Relaxed structures from a DFT study of a vacancy of S in free-standing monolayer GaS

They can include metastable forms and reference structures, such as a clean host or a free molecule. Learned potentials proposed many of the starting structures, and made any amorphous part.

A slab (Ga72S71, charge -2), relaxed in r2SCAN+rVV10:
143
Lattice="21.4627 0 0 -10.7314 18.5873 0 0 0 21" pbc="T T F"
S 0.094 2.014 8.141
S 3.637 2.052 8.096
S -8.905 17.512 8.103
S 7.178 2.074 8.236
S 1.785 5.217 8.156
S 5.377 5.17 8.213
S 8.971 5.159 8.247
S 3.58 8.286 8.214
S 7.17 8.26 8.223
S 8.952 11.349 8.225
S 12.538 11.338 8.249
S 1.777 11.368 8.239
S 5.36 11.364 8.214
S -7.151 14.433 8.24
S 7.136 14.445 8.217
S 10.731 14.446 8.217
S -3.58 14.451 8.247
S 3.564 14.463 8.24
S -5.355 17.548 8.216
S 8.897 17.535 8.165
S -1.785 17.559 8.246
S 10.761 2.069 8.273
S 14.358 2.068 8.31
S 17.957 2.065 8.337
S -1.752 5.103 8.333
S 16.145 5.135 8.326
S 12.561 5.151 8.29
S -3.555 8.216 8.31
S 10.76 8.246 8.256
S 14.34 8.233 8.291
S -0.007 8.261 8.261
S -5.355 11.332 8.275
S -1.796 11.353 8.263
S -0.01 14.463 8.252
S 1.79 17.563 8.263
S 5.363 17.562 8.265
Ga 3.542 0.022 9.227
Ga 7.142 0.006 9.303
Ga 10.731 -0.001 9.336
Ga 1.861 3.114 9.267
Ga 5.332 3.082 9.271
Ga 8.953 3.093 9.327
Ga 3.554 6.193 9.268
Ga 7.158 6.188 9.295
Ga 10.758 6.18 9.337
Ga 1.784 9.291 9.31
Ga 5.368 9.297 9.287
Ga 8.956 9.287 9.304
Ga 12.547 9.279 9.338
Ga -7.145 12.386 9.33
Ga -3.577 12.392 9.336
Ga -0.008 12.394 9.324
Ga 3.573 12.394 9.302
Ga 7.153 12.391 9.288
Ga 10.74 12.394 9.298
Ga -8.947 15.528 9.276
Ga -5.378 15.498 9.305
Ga -1.801 15.496 9.321
Ga 1.782 15.495 9.324
Ga 5.366 15.496 9.313
Ga 8.934 15.513 9.273
Ga 10.754 18.527 9.276
Ga -1.606 2.995 9.442
Ga 12.559 3.083 9.366
Ga 16.178 3.069 9.426
Ga -3.511 6.139 9.424
Ga 0.029 6.173 9.362
Ga 14.362 6.165 9.379
Ga -5.332 9.267 9.367
Ga -1.777 9.283 9.356
Ga 3.592 18.583 9.357
Ga 7.188 18.576 9.369
Ga 7.093 0.022 11.738
Ga 3.444 0.078 11.675
Ga 21.194 0.193 11.725
Ga 5.233 3.099 11.711
Ga 1.497 3.238 11.714
Ga 3.569 6.227 11.704
Ga 7.152 6.187 11.729
Ga 1.785 9.3 11.748
Ga 5.371 9.306 11.721
Ga 8.955 9.288 11.74
Ga 3.57 12.395 11.74
Ga 7.147 12.383 11.723
Ga 10.739 12.4 11.732
Ga -5.415 15.531 11.739
Ga 8.911 15.484 11.709
Ga -9.01 15.606 11.716
Ga 10.704 0.002 11.772
Ga 17.891 0.019 11.818
Ga -0.935 2.614 11.776
Ga 8.911 3.093 11.763
Ga 12.551 3.077 11.802
Ga -0.009 6.179 11.812
Ga 10.754 6.179 11.772
Ga 14.373 6.158 11.815
Ga -5.331 9.274 11.803
Ga -1.783 9.296 11.792
Ga 12.546 9.283 11.774
Ga -7.165 12.42 11.765
Ga -3.592 12.413 11.773
Ga -0.015 12.402 11.761
Ga -1.822 15.508 11.759
Ga 1.77 15.496 11.761
Ga 5.356 15.489 11.75
Ga 3.576 18.581 11.794
Ga 16.247 3.037 11.867
Ga -3.449 6.089 11.864
S 3.403 2.126 12.743
S -9.081 17.678 12.746
S 7.082 2.087 12.795
S 10.709 2.066 12.843
S 5.356 5.173 12.776
S 8.94 5.166 12.826
S 1.854 5.269 12.846
S 0.014 8.299 12.848
S 3.602 8.3 12.8
S 7.158 8.261 12.799
S 10.739 8.257 12.83
S -5.376 11.375 12.844
S -1.802 11.387 12.846
S 1.784 11.376 12.819
S 5.365 11.36 12.806
S 8.945 11.356 12.8
S 12.517 11.36 12.829
S 7.132 14.417 12.803
S -7.209 14.508 12.798
S -3.62 14.492 12.827
S -0.028 14.472 12.83
S 3.558 14.45 12.82
S 10.718 14.462 12.781
S -5.463 17.611 12.767
S -1.841 17.574 12.826
S 1.755 17.551 12.847
S 14.33 2.048 12.872
S 18.018 2.027 12.874
S -1.683 5.053 12.864
S 16.143 5.136 12.904
S 12.536 5.154 12.863
S -3.548 8.245 12.87
S 14.325 8.251 12.863
S 8.882 17.449 12.85
S 5.336 17.521 12.851

A slab (Ga72S71, charge -2), relaxed in HSE06:
143
Lattice="21.5908 0 0 -10.7954 18.6982 0 0 0 21" pbc="T T F"
S 0.099 2.024 8.135
S 3.66 2.064 8.094
S 1.796 5.252 8.146
S -8.958 17.616 8.101
S 7.221 2.085 8.231
S 5.41 5.2 8.209
S 9.025 5.19 8.24
S 3.602 8.336 8.207
S 7.212 8.31 8.217
S 10.824 8.295 8.249
S 1.787 11.436 8.232
S 5.392 11.432 8.206
S 9.006 11.417 8.219
S 12.613 11.405 8.243
S -7.193 14.52 8.235
S -3.601 14.537 8.241
S -0.01 14.548 8.244
S 3.585 14.55 8.232
S 7.178 14.531 8.211
S 10.796 14.532 8.213
S 8.946 17.638 8.155
S -5.388 17.653 8.214
S -1.796 17.663 8.24
S 10.824 2.08 8.266
S 14.443 2.08 8.304
S 18.063 2.078 8.338
S -1.763 5.133 8.333
S 12.636 5.181 8.284
S 16.245 5.163 8.327
S -3.576 8.265 8.305
S -0.007 8.309 8.259
S 14.426 8.281 8.285
S -5.386 11.4 8.269
S -1.806 11.421 8.257
S 1.8 17.668 8.257
S 5.396 17.668 8.262
Ga 3.564 0.021 9.219
Ga 1.874 3.137 9.249
Ga 7.185 0.005 9.291
Ga 10.795 -0.001 9.32
Ga 5.366 3.101 9.259
Ga 9.007 3.111 9.313
Ga 3.575 6.231 9.253
Ga 7.201 6.225 9.281
Ga 10.823 6.217 9.321
Ga -1.788 9.338 9.344
Ga 1.794 9.347 9.296
Ga 9.01 9.342 9.289
Ga 12.623 9.334 9.322
Ga 5.4 9.354 9.272
Ga -7.187 12.459 9.315
Ga -3.597 12.466 9.322
Ga -0.008 12.467 9.309
Ga 3.594 12.468 9.286
Ga 7.195 12.465 9.274
Ga 10.804 12.468 9.284
Ga -8.999 15.619 9.264
Ga -5.408 15.589 9.293
Ga -1.811 15.588 9.307
Ga 1.793 15.587 9.309
Ga 5.397 15.589 9.298
Ga 8.987 15.606 9.259
Ga 10.814 18.633 9.259
Ga 3.612 18.694 9.344
Ga -1.614 3.012 9.432
Ga 12.634 3.1 9.35
Ga 16.271 3.085 9.421
Ga -3.531 6.178 9.418
Ga 0.03 6.207 9.355
Ga 14.449 6.201 9.366
Ga -5.363 9.322 9.352
Ga 7.232 18.687 9.361
Ga 3.464 0.078 11.692
Ga 21.318 0.17 11.736
Ga 5.27 3.116 11.724
Ga 1.532 3.273 11.724
Ga 7.196 6.225 11.739
Ga 3.594 6.268 11.714
Ga 9.008 9.344 11.749
Ga 5.404 9.363 11.73
Ga 3.592 12.469 11.748
Ga 7.189 12.456 11.732
Ga 10.802 12.473 11.743
Ga 8.964 15.575 11.72
Ga -9.061 15.695 11.729
Ga 7.137 0.021 11.75
Ga 10.768 0.001 11.782
Ga 17.997 0.024 11.836
Ga -0.899 2.612 11.773
Ga 8.966 3.112 11.772
Ga 12.623 3.095 11.811
Ga -0.012 6.213 11.83
Ga 10.818 6.216 11.781
Ga 14.459 6.195 11.826
Ga -5.363 9.331 11.813
Ga 12.621 9.339 11.783
Ga -1.794 9.351 11.805
Ga 1.796 9.357 11.758
Ga -7.207 12.494 11.775
Ga -3.612 12.486 11.783
Ga -0.014 12.476 11.77
Ga -5.446 15.623 11.752
Ga -1.831 15.599 11.769
Ga 1.781 15.588 11.77
Ga 5.387 15.581 11.76
Ga 3.595 18.691 11.806
Ga 16.335 3.049 11.886
Ga -3.466 6.132 11.883
S 3.432 2.139 12.752
S 7.128 2.099 12.799
S 10.772 2.077 12.844
S 5.39 5.204 12.778
S 8.994 5.196 12.828
S 7.201 8.311 12.8
S 10.803 8.306 12.831
S 0.017 8.352 12.85
S 3.625 8.351 12.801
S -5.408 11.444 12.845
S 1.796 11.445 12.821
S 5.397 11.428 12.807
S 8.998 11.424 12.802
S 12.592 11.428 12.83
S -1.811 11.456 12.848
S 3.579 14.535 12.821
S 7.174 14.503 12.804
S 10.782 14.548 12.783
S -7.249 14.592 12.801
S -3.639 14.577 12.83
S -0.027 14.557 12.831
S -5.493 17.715 12.772
S -1.851 17.677 12.829
S 1.764 17.653 12.848
S -9.132 17.777 12.754
S 18.105 2.031 12.891
S 14.405 2.058 12.879
S -1.694 5.099 12.88
S 12.609 5.184 12.863
S 16.239 5.166 12.906
S 1.87 5.308 12.855
S -3.572 8.301 12.876
S 14.41 8.301 12.864
S 8.931 17.549 12.86
S 5.365 17.622 12.852

A slab (Ga72S71, charge +2), relaxed in HSE06:
143
Lattice="21.5908 0 0 -10.7954 18.6982 0 0 0 21" pbc="T T F"
S 0 2.078 8.192
S 3.634 2.069 8.172
S 7.207 2.079 8.22
S 10.795 2.078 8.223
S 14.384 2.079 8.22
S 17.957 2.069 8.172
S -1.809 5.229 8.172
S 1.809 5.229 8.172
S 5.411 5.201 8.214
S 9.001 5.196 8.221
S 12.59 5.196 8.221
S 16.18 5.201 8.214
S -3.604 8.319 8.22
S 0 8.322 8.212
S 3.604 8.319 8.22
S 7.201 8.313 8.221
S 10.795 8.31 8.223
S 14.39 8.313 8.221
S -5.398 11.427 8.223
S -1.8 11.429 8.222
S 1.8 11.43 8.222
S 5.398 11.427 8.223
S 8.996 11.422 8.221
S 12.595 11.422 8.221
S -7.193 14.534 8.22
S -3.597 14.541 8.222
S 0 14.543 8.224
S 3.597 14.541 8.222
S 7.193 14.534 8.22
S 10.795 14.528 8.214
S -8.971 17.633 8.172
S 8.971 17.633 8.172
S -5.387 17.654 8.212
S -1.796 17.659 8.222
S 1.797 17.659 8.222
S 5.388 17.654 8.212
Ga 1.836 3.137 9.112
Ga 19.755 3.137 9.112
Ga 10.795 18.656 9.112
Ga 0 6.255 9.245
Ga -7.177 18.687 9.245
Ga 7.177 18.687 9.245
Ga 7.211 -0.002 9.285
Ga 10.795 0.001 9.291
Ga 14.38 -0.002 9.285
Ga 5.431 3.132 9.268
Ga 9.009 3.124 9.29
Ga 12.582 3.124 9.29
Ga 16.16 3.132 9.268
Ga 7.218 6.245 9.288
Ga 10.795 6.239 9.292
Ga 14.373 6.245 9.288
Ga 3.628 6.254 9.268
Ga 17.963 6.254 9.268
Ga 9.001 9.346 9.292
Ga 12.59 9.346 9.292
Ga -1.805 9.362 9.285
Ga 1.805 9.362 9.285
Ga 5.411 9.356 9.29
Ga 16.18 9.356 9.29
Ga 10.795 12.441 9.288
Ga -3.599 12.465 9.291
Ga 0 12.469 9.291
Ga 3.599 12.465 9.291
Ga 7.198 12.451 9.29
Ga 14.393 12.451 9.29
Ga 8.993 15.546 9.268
Ga 12.598 15.546 9.268
Ga -5.389 15.571 9.285
Ga -1.796 15.58 9.291
Ga 1.796 15.58 9.291
Ga 5.389 15.571 9.285
Ga 2.179 3.336 11.548
Ga 19.412 3.335 11.548
Ga 10.795 18.26 11.548
Ga 5.461 3.141 11.743
Ga 16.13 3.141 11.743
Ga 0 6.243 11.705
Ga 3.651 6.276 11.743
Ga 17.94 6.276 11.743
Ga -1.8 9.358 11.746
Ga 1.8 9.358 11.746
Ga 8.986 15.515 11.743
Ga 12.605 15.515 11.743
Ga -5.391 15.577 11.746
Ga 5.391 15.577 11.746
Ga -7.188 18.693 11.705
Ga -3.591 18.695 11.746
Ga 3.591 18.695 11.746
Ga 7.188 18.693 11.705
Ga 10.795 0 11.755
Ga 9.011 3.126 11.754
Ga 12.58 3.126 11.754
Ga 7.222 6.248 11.753
Ga 10.795 6.239 11.756
Ga 14.369 6.248 11.753
Ga 9.002 9.346 11.756
Ga 12.589 9.346 11.756
Ga 5.413 9.358 11.754
Ga 16.178 9.358 11.754
Ga 7.197 12.448 11.754
Ga 10.795 12.436 11.753
Ga 14.393 12.448 11.754
Ga -3.599 12.465 11.755
Ga 0 12.468 11.754
Ga 3.599 12.465 11.755
Ga -1.797 15.581 11.754
Ga 1.797 15.581 11.754
S 3.582 2.083 12.806
S 7.199 2.077 12.822
S 10.796 2.078 12.826
S 14.392 2.077 12.822
S 18.009 2.083 12.806
S -1.795 5.177 12.806
S 1.796 5.177 12.806
S 5.407 5.2 12.821
S 8.999 5.195 12.827
S 12.592 5.195 12.827
S 16.184 5.2 12.821
S -3.599 8.313 12.822
S 0 8.284 12.802
S 3.599 8.313 12.822
S 7.2 8.312 12.827
S 10.795 8.31 12.828
S 14.391 8.312 12.827
S -5.398 11.427 12.826
S -1.798 11.421 12.821
S 1.799 11.421 12.821
S 5.398 11.427 12.826
S 8.996 11.424 12.827
S 12.595 11.424 12.827
S -7.195 14.542 12.822
S -3.603 14.547 12.821
S 0 14.543 12.823
S 3.603 14.547 12.821
S 7.195 14.542 12.821
S 10.795 14.532 12.821
S -9.009 17.671 12.806
S -5.421 17.673 12.802
S -1.804 17.662 12.821
S 1.805 17.662 12.821
S 5.421 17.673 12.802
S 9.009 17.671 12.806

A slab (Ga72S71, charge +1, net moment 1 μB), relaxed in HSE06:
143
Lattice="21.5908 0 0 -10.7954 18.6982 0 0 0 21" pbc="T T F"
S 0 2.078 8.114
S 3.623 2.067 8.23
S 17.968 2.067 8.231
S -1.803 5.22 8.231
S 1.803 5.22 8.23
S -8.975 17.643 8.231
S 8.975 17.643 8.231
S 7.202 2.079 8.278
S 10.796 2.079 8.288
S 14.389 2.079 8.279
S 5.406 5.199 8.269
S 8.999 5.195 8.287
S 12.592 5.195 8.287
S 16.185 5.199 8.27
S -3.602 8.314 8.279
S 0 8.327 8.258
S 3.602 8.314 8.278
S 7.199 8.312 8.287
S 10.795 8.31 8.291
S 14.392 8.312 8.288
S -5.399 11.426 8.288
S -1.8 11.43 8.282
S 1.801 11.43 8.282
S 5.399 11.426 8.288
S 8.996 11.424 8.288
S 12.595 11.424 8.288
S -7.195 14.539 8.279
S -3.596 14.54 8.282
S 0 14.543 8.284
S 3.596 14.54 8.282
S 7.195 14.539 8.279
S 10.795 14.534 8.27
S -5.384 17.651 8.259
S -1.796 17.659 8.282
S 1.796 17.659 8.282
S 5.384 17.651 8.259
Ga 0 0.014 9.165
Ga -1.787 3.11 9.165
Ga 1.788 3.11 9.164
Ga 5.411 3.125 9.328
Ga 16.18 3.125 9.329
Ga 3.613 6.239 9.328
Ga 7.205 6.238 9.35
Ga 17.978 6.239 9.329
Ga 0 6.256 9.304
Ga -1.8 9.356 9.341
Ga 1.801 9.356 9.341
Ga 0 12.467 9.35
Ga -5.392 15.577 9.341
Ga -1.798 15.581 9.35
Ga 1.798 15.581 9.35
Ga 5.392 15.577 9.342
Ga 8.997 15.567 9.329
Ga 12.593 15.567 9.329
Ga -7.177 18.687 9.304
Ga -3.592 18.696 9.341
Ga 3.592 18.696 9.342
Ga 7.177 18.687 9.305
Ga 10.796 0 9.352
Ga 9 3.119 9.353
Ga 12.591 3.119 9.353
Ga 10.795 6.235 9.357
Ga 14.386 6.238 9.35
Ga 8.998 9.348 9.357
Ga 12.593 9.348 9.357
Ga 5.402 9.351 9.353
Ga 16.189 9.351 9.353
Ga -3.598 12.466 9.352
Ga 3.598 12.466 9.352
Ga 7.198 12.461 9.353
Ga 10.795 12.456 9.35
Ga 14.393 12.461 9.353
Ga 1.832 3.135 11.638
Ga 19.759 3.135 11.639
Ga 10.796 18.661 11.639
Ga 3.599 0 11.761
Ga 7.193 0 11.803
Ga 10.795 0.001 11.814
Ga 14.398 0 11.804
Ga 17.992 0 11.762
Ga 5.393 3.127 11.792
Ga 8.993 3.119 11.816
Ga 12.598 3.119 11.816
Ga 16.198 3.127 11.793
Ga 0 6.233 11.761
Ga 3.606 6.223 11.792
Ga 7.201 6.235 11.813
Ga 10.795 6.234 11.82
Ga 14.39 6.235 11.814
Ga 17.985 6.223 11.793
Ga -1.797 9.346 11.803
Ga 1.797 9.346 11.803
Ga 5.398 9.345 11.816
Ga 8.997 9.349 11.82
Ga 12.594 9.349 11.82
Ga 16.193 9.345 11.816
Ga -3.599 12.465 11.814
Ga 0 12.464 11.812
Ga 3.599 12.465 11.814
Ga 7.201 12.467 11.816
Ga 10.795 12.461 11.814
Ga 14.39 12.467 11.816
Ga -5.4 15.585 11.803
Ga -1.8 15.582 11.812
Ga 1.8 15.582 11.812
Ga 5.4 15.585 11.804
Ga 9.008 15.581 11.793
Ga 12.583 15.581 11.793
S 3.519 2.085 12.813
S 18.072 2.085 12.814
S -1.765 5.122 12.813
S 1.766 5.122 12.813
S -9.042 17.725 12.813
S 9.042 17.725 12.813
S 7.172 2.078 12.87
S 10.795 2.079 12.88
S 14.419 2.078 12.87
S 5.386 5.187 12.871
S 8.992 5.193 12.884
S 12.599 5.193 12.884
S 16.205 5.187 12.872
S -3.587 8.288 12.87
S 0 8.282 12.86
S 3.587 8.288 12.87
S 7.194 8.307 12.884
S 10.795 8.31 12.886
S 14.397 8.307 12.884
S -5.398 11.426 12.88
S -1.799 11.418 12.876
S 1.799 11.418 12.876
S 5.399 11.426 12.88
S 8.997 11.431 12.884
S 12.594 11.431 12.884
S -3.606 14.548 12.876
S 0 14.543 12.878
S 3.606 14.548 12.876
S -7.21 14.564 12.87
S 7.21 14.564 12.87
S 10.795 14.556 12.872
S -5.422 17.674 12.861
S -1.807 17.664 12.876
S 1.807 17.664 12.876
S 5.422 17.674 12.861

A slab (Ga72S71), relaxed in HSE06:
143
Lattice="21.5908 0 0 -10.7954 18.6982 0 0 0 21" pbc="T T F"
S 0 2.077 8.071
S 3.603 2.071 8.266
S 7.194 2.079 8.323
S 10.796 2.081 8.334
S 14.397 2.08 8.323
S 17.988 2.072 8.267
S -1.796 5.201 8.267
S 1.796 5.2 8.267
S 5.4 5.195 8.309
S 8.996 5.195 8.336
S 12.595 5.195 8.336
S 16.191 5.195 8.309
S -3.598 8.307 8.323
S 0 8.324 8.289
S 3.599 8.307 8.323
S 7.198 8.31 8.336
S 10.795 8.311 8.342
S 14.393 8.31 8.336
S -5.4 11.425 8.334
S -1.801 11.429 8.32
S 1.801 11.429 8.32
S 5.4 11.425 8.334
S 8.997 11.426 8.336
S 12.594 11.426 8.336
S -7.2 14.545 8.323
S -3.597 14.54 8.32
S 0 14.543 8.323
S 3.598 14.54 8.32
S 7.2 14.545 8.323
S 10.795 14.541 8.309
S -8.989 17.659 8.266
S -5.385 17.652 8.289
S -1.796 17.66 8.32
S 1.797 17.66 8.32
S 5.385 17.652 8.289
S 8.989 17.659 8.266
Ga 0 0.065 9.254
Ga -1.742 3.083 9.251
Ga 1.743 3.084 9.253
Ga 0.001 6.241 9.34
Ga -7.19 18.694 9.339
Ga 7.19 18.694 9.339
Ga 10.796 -0.001 9.39
Ga 5.378 3.115 9.366
Ga 8.991 3.114 9.396
Ga 12.6 3.115 9.397
Ga 16.212 3.116 9.367
Ga -3.588 6.217 9.366
Ga 3.588 6.216 9.367
Ga 7.191 6.229 9.394
Ga 10.795 6.231 9.404
Ga 14.4 6.23 9.395
Ga -5.393 9.346 9.397
Ga -1.794 9.348 9.377
Ga 1.794 9.348 9.378
Ga 5.393 9.345 9.397
Ga 8.995 9.35 9.405
Ga 12.596 9.35 9.404
Ga -7.198 12.471 9.397
Ga -3.597 12.466 9.39
Ga 0 12.465 9.387
Ga 3.598 12.466 9.391
Ga 7.198 12.471 9.397
Ga 10.795 12.473 9.395
Ga -9.005 15.6 9.366
Ga -5.396 15.587 9.377
Ga -1.8 15.582 9.386
Ga 1.8 15.582 9.387
Ga 5.396 15.587 9.377
Ga 9.005 15.6 9.366
Ga -3.602 18.694 9.377
Ga 3.602 18.694 9.377
Ga 0.002 0.293 11.731
Ga -1.554 2.975 11.729
Ga 1.546 2.967 11.73
Ga 3.583 0.009 11.798
Ga 7.18 0 11.839
Ga 14.411 0 11.839
Ga 18.009 0.009 11.798
Ga 5.325 3.112 11.826
Ga 16.265 3.113 11.827
Ga -3.56 6.173 11.827
Ga 0.001 6.214 11.799
Ga 3.558 6.171 11.827
Ga -1.791 9.334 11.839
Ga 1.791 9.334 11.839
Ga 0 12.461 11.849
Ga -9.029 15.647 11.826
Ga -5.406 15.597 11.839
Ga -1.803 15.584 11.848
Ga 1.804 15.584 11.849
Ga 5.407 15.597 11.839
Ga 9.03 15.648 11.826
Ga 10.796 0 11.851
Ga 8.977 3.113 11.858
Ga 12.614 3.113 11.858
Ga 7.18 6.223 11.857
Ga 10.795 6.228 11.866
Ga 14.41 6.223 11.857
Ga -5.385 9.335 11.858
Ga 5.385 9.334 11.859
Ga 8.992 9.352 11.866
Ga 12.598 9.352 11.866
Ga -7.203 12.485 11.858
Ga -3.598 12.466 11.851
Ga 3.598 12.466 11.852
Ga 7.203 12.485 11.858
Ga 10.795 12.486 11.857
S 3.456 2.085 12.826
S 18.134 2.085 12.827
S -1.735 5.067 12.827
S 1.734 5.064 12.826
S -9.074 17.78 12.826
S 9.076 17.781 12.826
S 7.145 2.079 12.896
S 10.795 2.078 12.915
S 14.446 2.079 12.896
S 5.367 5.176 12.907
S 8.985 5.19 12.924
S 12.606 5.19 12.924
S 16.224 5.177 12.908
S -3.574 8.264 12.896
S 0 8.276 12.899
S 3.574 8.263 12.896
S 7.188 8.303 12.924
S 10.795 8.311 12.929
S 14.403 8.303 12.924
S -5.398 11.427 12.915
S -1.799 11.414 12.91
S 1.799 11.414 12.91
S 5.399 11.426 12.915
S 8.998 11.439 12.924
S 12.593 11.439 12.924
S -3.609 14.55 12.91
S 0 14.543 12.911
S 3.609 14.55 12.91
S -7.224 14.588 12.896
S 7.225 14.588 12.896
S 10.796 14.579 12.907
S -5.426 17.676 12.898
S -1.81 17.665 12.91
S 1.81 17.666 12.91
S 5.427 17.676 12.899

A slab (Ga72S71, charge -1, net moment 1 μB), relaxed in HSE06:
143
Lattice="21.5908 0 0 -10.7954 18.6982 0 0 0 21" pbc="T T F"
S 0.048 2.051 8.094
S 3.627 2.072 8.2
S 1.805 5.228 8.214
S -8.977 17.638 8.201
S 8.97 17.639 8.214
S 7.207 2.083 8.291
S 10.813 2.079 8.311
S 14.426 2.076 8.317
S 18.034 2.067 8.294
S -1.769 5.163 8.293
S 5.411 5.197 8.266
S 9.017 5.189 8.298
S 12.623 5.184 8.317
S 16.226 5.175 8.315
S -3.581 8.284 8.318
S 0.002 8.319 8.275
S 3.605 8.323 8.269
S 7.211 8.307 8.283
S 10.817 8.298 8.304
S 14.417 8.292 8.317
S -5.39 11.411 8.311
S -1.802 11.427 8.295
S 1.796 11.433 8.283
S 5.399 11.427 8.274
S 9.006 11.417 8.283
S 12.61 11.411 8.298
S -7.196 14.532 8.291
S -3.601 14.541 8.292
S -0.006 14.547 8.293
S 3.591 14.543 8.283
S 7.19 14.532 8.269
S 10.8 14.53 8.266
S -5.39 17.655 8.263
S -1.798 17.663 8.292
S 1.797 17.662 8.295
S 5.391 17.654 8.275
Ga 0.002 0.011 9.253
Ga 3.583 0.009 9.294
Ga 7.187 0.001 9.348
Ga 1.792 3.111 9.253
Ga 5.374 3.111 9.327
Ga 0.018 6.227 9.346
Ga 3.591 6.228 9.316
Ga 7.203 6.225 9.346
Ga 1.798 9.347 9.342
Ga 5.402 9.349 9.339
Ga 3.599 12.465 9.345
Ga 7.2 12.463 9.339
Ga 10.805 12.465 9.346
Ga -9.003 15.606 9.327
Ga -5.403 15.59 9.348
Ga 5.399 15.584 9.342
Ga 8.997 15.592 9.316
Ga 7.211 18.686 9.347
Ga -1.676 3.046 9.351
Ga 9.002 3.111 9.366
Ga 12.625 3.104 9.381
Ga 16.256 3.094 9.386
Ga -3.547 6.19 9.386
Ga 10.817 6.22 9.371
Ga 14.435 6.209 9.384
Ga -5.371 9.33 9.381
Ga -1.786 9.344 9.363
Ga 9.009 9.342 9.354
Ga 12.617 9.337 9.371
Ga -7.189 12.464 9.366
Ga -3.595 12.467 9.365
Ga -0.003 12.467 9.355
Ga -1.806 15.586 9.358
Ga 1.797 15.584 9.355
Ga 0.001 18.695 9.365
Ga 3.61 18.69 9.363
Ga 21.405 0.23 11.735
Ga 1.509 3.163 11.734
Ga 7.152 0.013 11.808
Ga 10.782 0 11.826
Ga 18.006 0.001 11.813
Ga 3.508 0.053 11.756
Ga -1.211 2.777 11.781
Ga 5.292 3.119 11.788
Ga 8.976 3.111 11.827
Ga 12.635 3.1 11.842
Ga 16.336 3.075 11.847
Ga -3.491 6.13 11.847
Ga 0.006 6.22 11.813
Ga 3.589 6.234 11.777
Ga 7.196 6.222 11.806
Ga 10.817 6.217 11.832
Ga 14.451 6.2 11.845
Ga -5.363 9.323 11.842
Ga -1.788 9.344 11.824
Ga 1.798 9.347 11.804
Ga 9.008 9.343 11.814
Ga 12.619 9.338 11.832
Ga 5.401 9.35 11.799
Ga -7.202 12.487 11.827
Ga -3.604 12.477 11.826
Ga -0.007 12.469 11.817
Ga 3.598 12.466 11.806
Ga 7.198 12.463 11.799
Ga 10.805 12.472 11.806
Ga -5.431 15.615 11.808
Ga -1.819 15.594 11.819
Ga 1.793 15.586 11.817
Ga 5.399 15.585 11.804
Ga 8.991 15.59 11.777
Ga -9.051 15.673 11.789
Ga 3.609 18.692 11.824
S 3.422 2.127 12.787
S 18.179 2.058 12.828
S -1.688 5.042 12.828
S -5.471 17.702 12.846
S -9.127 17.789 12.787
S 7.135 2.092 12.858
S 10.794 2.078 12.887
S 14.453 2.066 12.885
S 1.82 5.22 12.853
S 5.385 5.196 12.853
S 8.998 5.192 12.885
S 12.622 5.183 12.899
S 16.252 5.16 12.906
S -3.558 8.264 12.884
S 0.01 8.316 12.879
S 3.608 8.318 12.857
S 7.201 8.306 12.868
S 10.808 8.304 12.887
S 14.418 8.293 12.9
S -5.398 11.428 12.887
S -1.804 11.434 12.886
S 1.799 11.43 12.871
S 5.4 11.426 12.868
S 9.002 11.426 12.868
S 12.598 11.427 12.885
S 3.595 14.542 12.871
S 7.195 14.532 12.857
S -7.24 14.591 12.858
S -3.627 14.565 12.879
S -0.013 14.551 12.879
S 10.788 14.554 12.853
S 5.398 17.648 12.879
S 8.984 17.629 12.853
S -1.832 17.673 12.879
S 1.79 17.66 12.886
